Relaxed crystal structures

Y2Fe3Ru (R-3m), relaxed in r2SCAN:
{"group": "R-3m", "cell": {"a": 5.21, "c": 13.088}, "sites": [["Y", "6c", 0, 0, 0.3747], ["Fe", "9d", 0.5, 0, 0.5], ["Ru", "3a", 0, 0, 0]]}

Y2Co3Ru (R-3m), relaxed in r2SCAN:
{"group": "R-3m", "cell": {"a": 5.202, "c": 12.482}, "sites": [["Y", "6c", 0, 0, 0.3732], ["Co", "9d", 0.5, 0, 0.5], ["Ru", "3a", 0, 0, 0]]}

Y2Co3Ru (R-3m), no spin, relaxed in r2SCAN:
{"group": "R-3m", "cell": {"a": 5.098, "c": 12.33}, "sites": [["Y", "6c", 0, 0, 0.3745], ["Co", "9d", 0.5, 0, 0.5], ["Ru", "3a", 0, 0, 0]]}

Y5FeRu (Cc), relaxed in r2SCAN:
{"group": "Cc", "cell": {"a": 16.03, "b": 6.348, "c": 7.297, "beta": 97.17}, "sites": [["Y", "4a", 0.094, 0.1195, 0.42], ["Y", "4a", 0.9063, 0.8922, 0.5928], ["Y", "4a", 0.2184, 0.5735, 0.3176], ["Y", "4a", 0.7835, 0.4298, 0.685], ["Y", "4a", -0.0031, 0.5831, 0.2492], ["Fe", "4a", 0.1088, 0.2959, 0.0733], ["Ru", "4a", 0.889, 0.7117, 0.9259]]}

YFeRu (Imma), relaxed in r2SCAN:
{"group": "Imma", "cell": {"a": 5.395, "b": 5.215, "c": 7.372}, "sites": [["Y", "4e", 0, 0.25, 0.6236], ["Fe", "4a", 0, 0, 0], ["Ru", "4c", 0.25, 0.25, 0.25]]}

YCrRu (Imma), relaxed in r2SCAN:
{"group": "Imma", "cell": {"a": 5.457, "b": 5.112, "c": 7.803}, "sites": [["Y", "4e", 0, 0.25, 0.6258], ["Cr", "4a", 0, 0, 0], ["Ru", "4c", 0.25, 0.25, 0.25]]}

Y2FeRu (I4/mmm), relaxed in r2SCAN:
{"group": "I4/mmm", "cell": {"a": 4.981, "c": 6.625}, "sites": [["Y", "4d", 0, 0.5, 0.25], ["Fe", "2a", 0, 0, 0], ["Ru", "2b", 0, 0, 0.5]]}

YCoRu (Imma), relaxed in r2SCAN:
{"group": "Imma", "cell": {"a": 5.237, "b": 5.36, "c": 7.167}, "sites": [["Y", "4e", 0, 0.25, 0.6209], ["Co", "4a", 0, 0, 0], ["Ru", "4c", 0.25, 0.25, 0.25]]}

Y2Fe3Ru (R-3m), relaxed in PBEsol:
{"group": "R-3m", "cell": {"a": 5.067, "c": 12.76}, "sites": [["Y", "6c", 0, 0, 0.3755], ["Fe", "9d", 0.5, 0, 0.5], ["Ru", "3a", 0, 0, 0]]}

Y2CoRu2 (Cmce), relaxed in r2SCAN:
{"group": "Cmce", "cell": {"a": 5.184, "b": 9.909, "c": 7.597}, "sites": [["Y", "8f", 0, 0.157, 0.4057], ["Co", "4a", 0, 0, 0], ["Ru", "8e", 0.25, 0.405, 0.25]]}

Y2Co2Ru (C2/c), relaxed in r2SCAN:
{"group": "C2/c", "cell": {"a": 5.176, "b": 9.676, "c": 7.485, "beta": 91.79}, "sites": [["Y", "8f", 0.7511, 0.9091, 0.4052], ["Co", "4c", 0.25, 0.25, 0], ["Ru", "4e", 0, 0.1589, 0.25], ["Co", "4e", 0, 0.664, 0.25]]}

Y4Co5Ru (C2), relaxed in r2SCAN:
{"group": "C2", "cell": {"a": 5.05, "b": 9.691, "c": 7.498, "beta": 90.9}, "sites": [["Y", "4c", 0.7504, 0.909, 0.156], ["Y", "4c", 0.2499, 0.0919, 0.3458], ["Co", "4c", 0.255, 0.2521, 0.743], ["Ru", "2a", 0, 0.1599, 0], ["Co", "2a", 0, 0.6644, 0], ["Co", "2b", 0, 0.8363, 0.5], ["Co", "2b", 0, 0.3364, 0.5]]}

Y2Co3 (Cmce), relaxed in r2SCAN:
{"group": "Cmce", "cell": {"a": 4.858, "b": 9.718, "c": 7.603}, "sites": [["Y", "8f", 0, 0.1576, 0.4048], ["Co", "4a", 0, 0, 0], ["Co", "8e", 0.25, 0.414, 0.25]]}
